Relaxed crystal structures

LiMnP (Imma), relaxed in r2SCAN+rVV10:
{"group": "Imma", "cell": {"a": 11.446, "b": 5.733, "c": 5.832}, "sites": [["Li", "8f", 0.3797, 0, 0], ["Mn", "8f", 0.1289, 0, 0], ["P", "4e", 0, 0.25, 0.2265], ["P", "4d", 0.25, 0.25, 0.75]]}

LiMnP (Imma), relaxed in r2SCAN:
{"group": "Imma", "cell": {"a": 11.492, "b": 5.756, "c": 5.854}, "sites": [["Li", "8f", 0.3796, 0, 0], ["Mn", "8f", 0.1288, 0, 0], ["P", "4e", 0, 0.25, 0.2257], ["P", "4d", 0.25, 0.25, 0.75]]}

LiMnP (Pnma), relaxed in r2SCAN+rVV10:
{"group": "Pnma", "cell": {"a": 6.555, "b": 3.9, "c": 7.078}, "sites": [["Li", "4c", 0.0253, 0.25, 0.6667], ["Mn", "4c", 0.1384, 0.25, 0.0674], ["P", "4c", 0.7736, 0.25, 0.1162]]}
